Relaxed surfaces of CsBaSb (P63/mmc)

Miller indices refer to the conventional cell with roughly a = 6.2 Å, c = 7.7 Å. A slab's termination, or an adsorbate's site, needn't be the most stable one. Unless it was free, the lattice is the bulk crystal's, which may come from another functional.

A (0001) slab (8 Ba, 8 Cs and 8 Sb atoms), relaxed in r2SCAN:
24
Lattice="6.2201 0 0 0 10.7736 0 0 0 31.6056" pbc="T T F"
Cs 0 0.194 7.823
Sb 3.11 9.107 10.032
Sb 0 3.506 10.235
Ba 0 7.127 10.3
Ba 3.11 1.865 10.555
Cs 3.11 5.455 11.595
Cs 0 10.728 11.948
Ba 0 3.591 13.905
Sb 0 7.196 13.875
Ba 3.11 8.98 13.932
Sb 3.11 1.774 14.009
Cs 3.11 5.369 15.697
Cs 0 0.018 15.909
Sb 0 3.613 17.596
Ba 3.11 1.796 17.701
Ba 0 7.18 17.674
Sb 3.11 8.965 17.731
Cs 3.11 5.432 19.658
Cs 0 10.705 20.011
Ba 0 3.522 21.051
Ba 3.11 9.033 21.305
Sb 3.11 1.881 21.371
Sb 0 7.054 21.573
Cs 3.11 5.193 23.782

A (0001) slab (4 Ba, 4 Cs and 4 Sb atoms), relaxed in r2SCAN with the first 6 atoms held:
12
Lattice="6.2201 0 0 -3.1101 5.3868 0 0 0 29.7024" pbc="T T F"
Ba 3.11 1.796 11.996
Sb 0 3.591 11.996
Cs 0 0 13.9
Sb 3.11 1.796 15.803
Ba 0 3.591 15.803
Cs 0 0 17.706
Ba 0 3.591 8.337
Sb 3.11 1.796 8.485
Cs 0 0 9.775
Ba 3.11 1.796 19.262
Sb 0 3.591 19.792
Cs 0 0 22.085

A (11-24) slab (14 Ba, 14 Cs and 14 Sb atoms), relaxed in r2SCAN:
42
Lattice="10.7736 0 0 0 14.5848 0 0 0 26.1202" pbc="T T F"
Cs 0.611 7.227 7.357
Cs 10.162 14.519 7.357
Cs 4.758 4.944 8.154
Cs 6.016 12.236 8.154
Sb 1.395 3.393 8.376
Sb 9.379 10.685 8.376
Ba 8.874 3.791 8.787
Ba 1.9 11.083 8.787
Sb 7.142 1.023 9.803
Sb 3.632 8.315 9.803
Ba 3.596 1.282 10.087
Ba 7.178 8.574 10.087
Ba 1.801 5.578 11.289
Ba 8.972 12.87 11.289
Sb 8.882 5.75 11.473
Sb 1.891 13.043 11.473
Cs 10.711 1.756 11.554
Cs 0.062 9.048 11.554
Sb 3.51 2.98 13.06
Ba 7.022 2.98 13.06
Cs 5.387 6.626 13.06
Ba 3.751 10.273 13.06
Sb 7.264 10.273 13.06
Cs 5.387 13.919 13.06
Sb 8.882 0.21 14.647
Cs 10.711 4.205 14.566
Sb 1.891 7.502 14.647
Cs 0.062 11.497 14.566
Ba 1.801 0.383 14.831
Ba 8.972 7.675 14.831
Ba 3.596 4.679 16.033
Ba 7.178 11.971 16.033
Sb 7.142 4.938 16.317
Sb 3.632 12.23 16.317
Ba 8.874 2.169 17.333
Ba 1.9 9.462 17.333
Sb 1.395 2.568 17.745
Sb 9.379 9.86 17.745
Cs 4.758 1.016 17.966
Cs 6.016 8.309 17.966
Cs 10.162 6.026 18.763
Cs 0.611 13.319 18.763

A (10-12) slab (10 Ba, 10 Cs and 10 Sb atoms), relaxed in r2SCAN:
30
Lattice="6.2201 0 0 0 13.1919 0 0 0 29.8507" pbc="T T F"
Cs 3.11 8.423 7.254
Cs 0 2.34 7.987
Sb 0 6.072 8.401
Ba 3.11 12.759 8.705
Sb 0 11.461 9.203
Ba 3.11 5.124 9.609
Ba 0 8.381 11.041
Sb 3.11 1.869 11.151
Cs 0 4.244 11.834
Cs 3.11 10.695 11.821
Ba 0 0.353 12.273
Sb 3.11 6.987 12.463
Sb 0 10.661 14.406
Ba 3.11 4.051 14.461
Cs 0 6.59 14.925
Cs 3.11 13.186 14.925
Sb 0 2.518 15.445
Ba 3.11 9.129 15.39
Sb 3.11 6.193 17.387
Ba 0 12.827 17.578
Cs 3.11 2.484 18.029
Cs 0 8.936 18.017
Sb 3.11 11.311 18.7
Ba 0 4.798 18.809
Ba 3.11 8.056 20.242
Sb 0 1.719 20.647
Ba 3.11 0.421 21.146
Sb 0 7.108 21.45
Cs 0 10.84 21.864
Cs 3.11 4.757 22.597

A (10-13) slab (20 Ba, 20 Cs and 20 Sb atoms), relaxed in r2SCAN with the first 22 atoms held:
60
Lattice="12.4403 0 0 3.1101 17.8637 0 0 0 27.8582" pbc="T T F"
Sb 6.22 5.682 11.825
Sb 12.44 5.682 11.825
Ba 3.11 4.058 12.59
Ba 9.33 4.058 12.59
Cs 3.11 8.117 12.781
Cs 9.33 8.117 12.781
Ba 3.11 12.177 12.973
Ba 9.33 12.177 12.973
Sb 6.22 10.553 13.738
Sb 12.44 10.553 13.738
Cs 6.22 14.613 13.929
Cs 12.44 14.613 13.929
Sb 3.11 0.809 14.12
Sb 9.33 0.809 14.12
Ba 3.11 17.048 14.886
Ba 9.33 17.048 14.886
Cs 6.22 3.244 15.077
Cs 12.44 3.244 15.077
Ba 6.22 7.304 15.268
Ba 12.44 7.304 15.268
Sb 3.11 5.68 16.033
Sb 9.33 5.68 16.033
Cs 3.108 17.598 7.819
Cs 3.2 6.771 8.627
Cs 9.244 6.759 8.659
Ba 12.443 3.98 8.947
Ba 6.218 3.68 8.951
Sb 3.013 2.417 9.277
Sb 9.428 2.42 9.273
Cs 6.291 12.96 9.353
Cs 12.371 12.959 9.359
Sb 3.112 10.336 9.745
Sb 9.328 10.331 9.767
Ba 6.213 9.175 10.663
Ba 12.447 9.167 10.652
Ba 6.273 17.15 10.988
Ba 12.387 17.151 10.989
Sb 3.11 15.534 11.284
Cs 6.221 1.325 11.629
Sb 9.33 15.445 11.56
Cs 12.439 1.45 11.725
Cs 9.331 9.911 16.134
Cs 3.11 10.037 16.229
Sb 3.11 13.781 16.299
Sb 9.33 13.692 16.574
Ba 6.167 12.076 16.87
Ba 12.493 12.074 16.869
Ba 3.117 2.186 17.195
Ba 9.323 2.195 17.206
Sb 6.218 1.026 18.113
Sb 12.443 1.031 18.092
Cs 6.149 16.265 18.505
Cs 12.509 16.266 18.5
Sb 6.317 8.945 18.581
Sb 12.342 8.942 18.585
Ba 9.327 7.382 18.911
Ba 3.112 7.682 18.907
Cs 6.13 4.591 19.231
Cs 12.527 4.603 19.2
Cs 9.333 11.627 20.039
